Relaxed structures from a DFT study of gaseous CrCp; name: (cyclopentadienyl)chromium

They can include metastable forms and fragments. An ion may have rearranged or come apart. Learned potentials proposed many of the starting structures.

The neutral form of CrCp (5 C, 1 Cr and 5 H atoms, sextet), relaxed in ωB97X-D3(BJ):
11
pbc="F F F"
Cr -0.222 -1.768 0.477
C 0.026 -0.153 -1.209
C -1.118 0.196 -0.445
C -0.689 0.498 0.874
C 0.721 0.336 0.924
C 1.162 -0.067 -0.363
H 0.034 -0.405 -2.261
H -2.133 0.256 -0.811
H -1.32 0.828 1.688
H 1.351 0.521 1.783
H 2.188 -0.242 -0.657

The cation of CrCp (5 C, 1 Cr and 5 H atoms, charge +1, quintet), relaxed in ωB97X-D3(BJ):
11
pbc="F F F"
Cr -0.189 -1.655 0.433
C 1.041 0.242 0.614
C 0.921 -0.167 -0.757
C -0.443 -0.053 -1.152
C -1.176 0.295 -0.005
C -0.25 0.497 1.087
H 1.961 0.304 1.178
H 1.744 -0.448 -1.402
H -0.84 -0.247 -2.138
H -2.248 0.431 0.052
H -0.52 0.802 2.089

The anion of CrCp (5 C, 1 Cr and 5 H atoms, charge -1, septet), relaxed in ωB97X-D3(BJ):
11
pbc="F F F"
Cr 1.082 -0.344 1.632
C 0.587 0.983 -0.426
C -0.591 1.006 0.362
C -1.103 -0.314 0.422
C -0.241 -1.153 -0.327
C 0.804 -0.351 -0.851
H 1.212 1.835 -0.662
H -1.021 1.878 0.838
H -1.997 -0.626 0.946
H -0.357 -2.219 -0.469
H 1.624 -0.697 -1.466
